Relaxed structures: amorphous Co55P25Ta20

A learned potential made each cell by melting and quenching, and DFT then relaxed it at 0 K.

A cell of the glass, with its volume free (Co55P25Ta20), relaxed in r2SCAN:
100
Lattice="10.7102 0 0 0 10.7102 0 0 0 10.7102" pbc="T T T"
Co 7.608 0.252 0.224
Ta 10.531 6.716 0.151
P 5.552 7.22 0.199
Co 9.806 1.672 0.278
Co 9 8.88 0.287
Co 1.551 2.68 0.468
Co 9.953 4.164 0.47
Ta 5.929 4.724 0.478
Co 5.771 1.976 0.713
Ta 1.343 10.551 0.688
P 3.852 3.059 0.816
Ta 3.153 6.081 0.918
Co 6.643 8.869 1.145
Ta 3.959 9.133 1.134
P 8.273 5.287 1.219
P 1.098 4.727 1.444
P 7.994 1.973 1.545
Co 3.776 0.809 1.674
Co 1.601 8.187 1.906
P 10.289 8.703 1.98
Co 8.622 7.344 2.159
Co 5.257 6.907 2.335
Co 10.484 2.509 2.411
Ta 6.133 0.232 2.502
Co 4.603 4.309 2.505
Co 8.495 9.884 2.533
P 1.796 1.436 2.588
Co 6.561 2.978 2.887
Co 0.363 10.496 3.049
Co 2.082 3.552 3.14
P 3.378 7.622 3.065
Ta 9.936 5.176 3.179
Co 1.702 6.019 3.174
P 6.848 8.251 3.216
Ta 6.902 5.539 3.413
Co 8.663 1.531 3.543
Ta 2.874 10.029 3.73
Ta 4.16 2.126 3.757
Ta 3.82 5.478 4.538
P 0.463 7.136 4.51
P 9.414 10.398 4.577
P 7.831 3.248 4.733
Ta 8.822 7.697 4.713
Co 9.939 3.385 4.844
Co 5.224 7.744 4.799
Co 7.271 9.774 4.817
P 5.142 10.569 4.79
P 1.245 4.41 4.904
Ta 0.957 1.491 5.035
Co 6.446 1.577 4.969
Co 5.727 3.911 5.13
Co 2.513 7.614 5.051
Co 0.406 9.215 5.19
Co 2.949 3.298 5.644
Co 7.913 5.28 5.72
Co 10.354 5.61 5.867
Co 3.216 0.772 6.025
Co 8.688 1.262 5.98
P 5.894 5.979 6.119
P 2.406 9.386 6.229
P 4.758 2.356 6.447
Co 4.59 9.471 6.519
Co 2.099 5.454 6.722
Co 7.014 8.07 6.845
Co 0.615 3.541 6.854
P 8.948 6.767 7.04
Ta 6.659 0.115 7.098
Co 8.946 3.561 7.156
Co 4.534 4.543 7.233
Ta 3.861 7.149 7.184
Ta 0.748 7.669 7.232
Ta 9.286 9.638 7.158
Co 0.981 10.619 7.201
P 10.38 1.633 7.322
Co 6.676 2.811 7.446
Ta 2.431 2.258 8.016
Co 4.637 0.969 8.109
Co 10.48 5.531 8.375
P 5.476 8.806 8.383
Co 8.479 1.232 8.541
Ta 2.862 9.911 8.686
Co 5.932 6.468 8.763
P 1.455 4.359 8.876
Co 9.178 7.633 8.909
Ta 8.107 5.092 9.006
Co 10.285 3.117 9.131
Co 2.124 6.387 9.103
Co 7.477 9.315 9.154
Co 0.739 0.967 9.339
P 4.117 5.347 9.258
Co 0.355 9.107 9.304
P 6.358 1.543 9.36
Co 4.712 3.158 9.385
Co 3.986 7.861 9.646
P 9.531 10.507 9.746
Co 5.337 10.338 10.141
Co 3.338 1.175 10.167
Co 7.798 2.985 10.243
P 1.959 8.165 10.474
Co 7.657 6.922 10.607

A cell of the glass, with its volume free (Co55P25Ta20), relaxed in r2SCAN:
100
Lattice="10.6753 0 0 0 10.6753 0 0 0 10.6753" pbc="T T T"
P 5.028 9.443 0.003
Ta 4.032 1.027 0.341
Co 8.285 6.214 0.287
P 0.712 3.23 0.426
P 3.5 7.026 0.385
P 6.411 5.039 0.573
Co 1.36 7.518 0.644
Co 1.322 0.576 0.717
Co 0.026 5.342 0.668
Co 9.733 1.647 0.824
Co 8.163 3.717 0.757
Co 9.594 8.197 0.947
Co 2.477 5.165 0.966
Co 4.541 3.577 1.113
Co 6.395 1.736 1.321
Co 3.07 9.331 1.445
Co 5.566 8.168 1.728
Ta 8.345 10.364 1.764
Co 2.295 2.842 1.915
Co 4.826 5.908 1.868
P 7.684 7.625 1.862
P 2.521 0.658 2.413
Co 10.506 3.191 2.383
P 0.332 6.785 2.542
Co 4.925 10.325 2.522
Ta 8.964 5.286 2.616
Ta 0.683 9.337 2.625
Co 10.156 0.851 3.028
Co 8.289 2.478 2.963
Ta 6.303 4.057 2.994
P 3.449 4.525 3.011
Ta 2.832 7.282 2.988
P 6.656 0.822 3.303
Ta 4.33 2.034 3.379
Co 1.28 4.897 3.382
Co 9.197 7.758 3.444
Co 6.881 6.538 3.6
Co 7.053 9.278 3.669
P 5.192 7.995 3.852
Co 3.019 10.385 4.231
P 9.227 9.744 4.272
Ta 1.488 2.082 4.529
P 10.143 3.716 4.463
Co 4.684 5.858 4.471
Co 6.457 2.232 4.917
Co 8.1 4.274 4.982
Co 10.144 5.93 4.95
P 1.715 8.652 4.953
Co 0.539 10.459 4.957
Ta 8.826 1.366 5.196
Co 3.116 4.044 5.285
Co 1.987 6.431 5.313
Ta 5.392 10.337 5.329
P 8.116 6.554 5.414
Co 3.749 8.194 5.389
P 5.324 3.973 5.514
Co 6.235 7.802 5.794
Co 4.022 1.776 5.896
Co 0.905 4.385 6.047
Co 7.875 9.923 6.048
Ta 10.121 8.238 6.124
Co 6.498 5.439 6.671
P 0.232 0.907 6.768
Co 9.94 2.898 6.781
Ta 2.537 10.569 6.76
Ta 4.045 6.251 7.013
Ta 7.348 3.109 7.147
P 0.583 6.273 7.096
Co 1.917 2.449 7.24
Co 6.019 1.069 7.343
Co 9.176 5.196 7.285
Co 1.9 8.026 7.324
P 4.138 8.861 7.44
Co 4.57 3.631 7.591
P 2.505 4.528 7.616
Co 7.974 7.335 7.566
Co 8.725 0.857 7.807
Co 6.271 9.3 7.811
P 8.741 9.296 7.983
P 4.144 1.547 8.309
Co 0.287 9.895 8.308
P 6.112 6.669 8.415
Co 0.475 4.358 8.616
Co 8.784 3.079 9.028
Co 2.352 0.795 9.111
Co 7.191 4.998 9.086
Ta 0.133 1.698 9.197
Co 2.297 6.255 9.219
Ta 10.404 7.406 9.202
Co 4.578 7.785 9.282
P 9.343 5.037 9.598
Ta 2.465 9.107 9.586
Co 6.434 0.204 9.716
Ta 5.9 2.893 9.716
Ta 2.836 3.345 9.798
Co 4.653 5.29 9.866
Ta 7.286 8.334 10.049
Co 8.973 10.201 9.965
P 7.998 1.536 10.331
P 0.237 9.584 10.668

A cell of the glass, with its volume free (Co55P25Ta20), relaxed in r2SCAN:
100
Lattice="10.6535 0 0 0 10.6535 0 0 0 10.6535" pbc="T T T"
Ta 8.239 2.381 0.134
Ta 1.594 7.56 0.285
P 0.657 3.557 0.534
Ta 4.781 6.103 0.46
Co 2.105 10.25 0.591
Co 7.278 7.289 0.715
P 7.997 9.436 0.705
Co 1.825 1.832 1.374
P 9.144 6.32 1.42
Ta 3.433 3.65 1.502
Co 10.114 10.018 1.473
Co 9.473 4.119 1.586
Co 5.946 9.227 1.612
Co 4.063 0.368 1.815
Co 5.945 2.095 1.84
Co 3.637 8.364 1.906
Co 0.942 5.42 1.963
Ta 7.007 4.7 2.121
P 2.925 6.235 2.066
Co 7.767 0.288 2.223
Co 9.959 1.703 2.154
P 6.054 7.136 2.438
Co 10.623 7.737 2.423
P 1.677 9.094 2.505
P 7.963 2.43 2.656
Co 1.159 0.429 3.199
Ta 8.283 8.395 3.203
P 5.11 3.482 3.31
Co 4.686 5.67 3.289
P 5.899 10.595 3.274
Ta 0.845 3.247 3.361
Co 9.414 5.868 3.521
Co 3.143 2.078 3.583
P 9.569 10.613 3.59
Co 2.356 5.252 3.961
Co 9.18 3.334 4.075
P 0.686 6.659 4.136
Co 5.383 8.356 4.126
Ta 3.516 10.215 4.16
Co 6.966 6.3 4.273
Co 3.088 7.724 4.284
Co 5.431 1.668 4.497
Co 7.894 1.184 4.686
Co 6.684 3.758 4.951
P 1.792 1.307 5.139
Co 4.148 3.851 5.135
Ta 0.823 9.164 5.101
Co 10.352 1.081 5.284
P 8.444 4.977 5.255
Co 8.843 9.546 5.414
Co 0.116 4.777 5.482
P 7.059 7.877 5.712
Ta 4.527 6.209 5.838
Ta 6.193 10.237 5.822
P 2.215 4.457 5.938
Co 1.855 6.649 5.992
Ta 9.566 7.127 5.967
Ta 3.906 1.556 6.475
Ta 9.08 2.889 6.568
Co 6.586 1.89 6.679
Ta 3.447 8.94 6.652
Co 1.097 2.751 6.828
P 5.587 3.834 6.827
Co 6.924 5.761 6.757
Co 1.504 0.282 7.104
Co 8.674 0.541 7.089
Co 5.712 8.166 7.449
Co 3.427 3.945 7.547
Co 9.086 5.185 7.546
P 1.159 7.778 7.573
Co 10.121 9.168 7.751
P 7.744 9.461 7.836
Ta 0.987 5.179 8.126
Co 5.406 0.03 8.211
P 10.453 1.323 8.182
Co 8.002 7.391 8.179
Co 7.385 3.476 8.482
P 3.269 0.266 8.633
Co 5.104 2.466 8.63
Co 5.435 5.138 8.551
Ta 3.392 6.764 8.577
P 7.181 1.32 8.7
P 9.912 6.839 8.794
Co 1.991 9.157 8.912
Co 10.01 3.397 9.039
Ta 2.002 2.407 9.266
P 6.058 7.06 9.307
Co 8.769 10.581 9.581
P 3.892 4.115 9.679
Co 6.755 9.038 9.664
Ta 7.933 5.292 9.946
P 0.239 9.737 10.034
Ta 4.292 9.106 10.11
Co 10.642 1.318 10.414
Co 2.17 5.152 10.446
Co 4.06 1.557 10.52
Co 10.47 5.588 10.464
Co 6.279 0.572 10.647
Co 5.909 3.678 10.624
Co 9.599 8.015 10.646

A cell of the glass, with its volume free (Co55P25Ta20), relaxed in r2SCAN:
100
Lattice="10.7108 0 0 0 10.7108 0 0 0 10.7108" pbc="T T T"
Co 9.681 7.046 0.041
Ta 3.128 0.504 0.136
Co 10.625 4.542 0.093
Co 5.68 7.232 0.23
P 1.281 9.268 0.213
Co 1.489 7.011 0.293
Co 9.663 1.777 0.435
Co 1.324 2.56 0.619
P 7.547 0.501 0.867
Co 8.449 4.079 0.861
Co 3.692 3.183 1.022
Co 6.036 3.446 1.307
Co 6.961 9.128 1.374
P 4.771 9.588 1.56
P 5.723 5.611 1.707
P 9.642 5.718 1.703
Ta 3.202 5.993 1.697
Co 7.663 6.718 1.731
Co 2.666 8.846 1.844
Ta 0.646 0.298 1.901
Co 4.794 1.047 1.967
Ta 0.133 8.164 2.241
Co 8.013 1.989 2.332
P 2.753 1.603 2.397
Co 8.949 10.348 2.382
Ta 10.439 3.261 2.479
Co 4.947 7.685 2.604
Co 0.861 5.681 2.816
Co 2.371 3.651 2.967
P 8.175 8.444 3.114
P 6.032 2.316 3.183
Ta 7.579 4.547 3.214
Co 6.474 0.09 3.449
Co 4.91 4.305 3.381
Co 9.292 6.608 3.676
Co 4.037 9.934 3.74
P 9.815 1.167 3.789
Co 2.611 7.646 3.943
Co 1.401 1.331 4.145
P 1.779 9.671 4.062
P 2.771 5.426 4.182
Co 6.934 6.824 4.295
Co 4.182 1.689 4.379
Co 8.785 2.878 4.518
P 9.873 4.677 4.703
P 5.342 8.425 4.724
Ta 10.012 9.614 4.835
Co 1.283 4.059 5.033
Co 4.502 6.477 4.964
Ta 0.532 6.789 5.131
Co 7.492 9.11 5.057
Co 8.083 0.739 5.25
Co 6.277 2.845 5.239
P 5.961 5.031 5.389
Co 3.896 3.918 5.598
P 2.455 2.227 5.894
Ta 5.631 10.598 5.938
Co 3.008 0.065 5.982
Co 8.018 4.777 5.969
Co 8.97 7.35 6.024
Co 1.554 8.763 6.164
Co 2.463 6.244 6.344
Ta 10.608 2.09 6.457
P 8.055 2.507 6.535
Ta 6.619 7.325 6.76
Co 10.523 4.779 6.863
Ta 3.906 8.251 6.946
Co 4.503 1.908 7.056
P 10.333 8.46 7.203
Co 4.594 5.577 7.309
Ta 8.275 10.098 7.337
Co 0.198 10.551 7.415
Ta 2.35 4.128 7.635
Ta 6.069 3.706 7.682
P 8.634 5.85 7.73
Co 2.158 1.451 7.998
P 2.223 9.973 7.998
P 6.136 0.633 8.246
Co 8.645 7.875 8.517
Co 4.173 10.589 8.481
Ta 8.916 3.547 8.648
P 9.75 1.124 8.795
Ta 0.368 6.065 8.803
Co 2.838 6.481 8.808
P 5.154 6.996 8.838
Co 6.247 8.997 8.751
Co 0.954 8.477 8.943
Co 0.541 2.931 9.116
Co 7.184 5.835 9.373
Co 7.75 1.028 9.505
P 3.032 2.709 9.591
Co 5.167 2.129 9.705
Co 0.755 0.461 9.888
Ta 4.654 4.83 10.011
P 6.925 3.558 10.055
Ta 3.602 8.556 10.07
Co 2.145 4.688 10.321
P 7.687 7.815 10.447
Ta 9.42 9.685 10.539
Co 5.652 10.58 10.532
